Relaxed structures: Sr3GeSe

In Sr3GeSe, every Ge atom was replaced by Si or Sn. Each began in the structure of Sr3GeSe, and the atoms and the lattice relaxed within its symmetry.

Sr3SnSe (P3m1), held on the lattice of Sr3GeSe, relaxed in PBE (VASP):
{"group": "P3m1", "cell": {"a": 4.991, "c": 8.379}, "sites": [["Se", "1b", "1/3", "2/3", 0.9027], ["Sn", "1a", 0, 0, 0.3994], ["Sr", "1b", "1/3", "2/3", 0.5166], ["Sr", "1c", "2/3", "1/3", 0.1868], ["Sr", "1c", "2/3", "1/3", 0.7467]]}
